Relaxed structures from a DFT study of the gas-phase oxidative addition Rh(EtCp) + SiH4 → RhH(EtCp)(SiH3)

They can include metastable forms and fragments. Learned potentials proposed many of the starting structures.

A free molecule (7 C, 13 H, 1 Rh and 1 Si atoms, singlet), relaxed in ωB97X-D3(BJ):
22
pbc="F F F"
Rh -0.42 0.333 1.285
C -0.159 -1.426 -2.133
H 0.751 -2.025 -1.971
H -0.902 -1.737 -1.383
H -0.547 -1.679 -3.132
C 0.127 0.069 -2.023
H -0.785 0.646 -2.243
H 0.867 0.361 -2.79
C 0.654 0.507 -0.683
C 0.44 1.8 -0.086
H -0.137 2.61 -0.532
C 1.215 1.881 1.121
H 1.279 2.739 1.788
C 1.823 0.621 1.316
H 2.447 0.337 2.163
C 1.487 -0.229 0.201
H 1.84 -1.248 0.055
H -1.49 1.188 2.035
Si -2.148 -0.928 1.399
H -2.32 -2.299 0.811
H -3.35 -0.776 2.269
H -0.672 -0.744 2.531

An intermediate (7 C, 13 H, 1 Rh and 1 Si atoms, triplet), relaxed in ωB97X-D3(BJ):
22
pbc="F F F"
Rh -0.119 0.347 1.701
C -1.02 0.191 -2.22
H -1.465 -0.404 -3.032
H -0.712 1.158 -2.647
H -1.802 0.383 -1.47
C 0.166 -0.544 -1.599
H -0.139 -1.553 -1.275
H 0.946 -0.701 -2.365
C 0.793 0.173 -0.433
C 1.655 -0.417 0.55
H 1.951 -1.466 0.579
C 2.118 0.614 1.43
H 2.825 0.491 2.25
C 1.512 1.833 1.016
H 1.645 2.808 1.486
C 0.684 1.559 -0.116
H 0.093 2.294 -0.66
Si -1.641 -1.416 1.358
H -0.731 -2.556 1.028
H -2.587 -1.317 0.214
H -1.742 0.37 1.661
H -2.429 -1.848 2.545
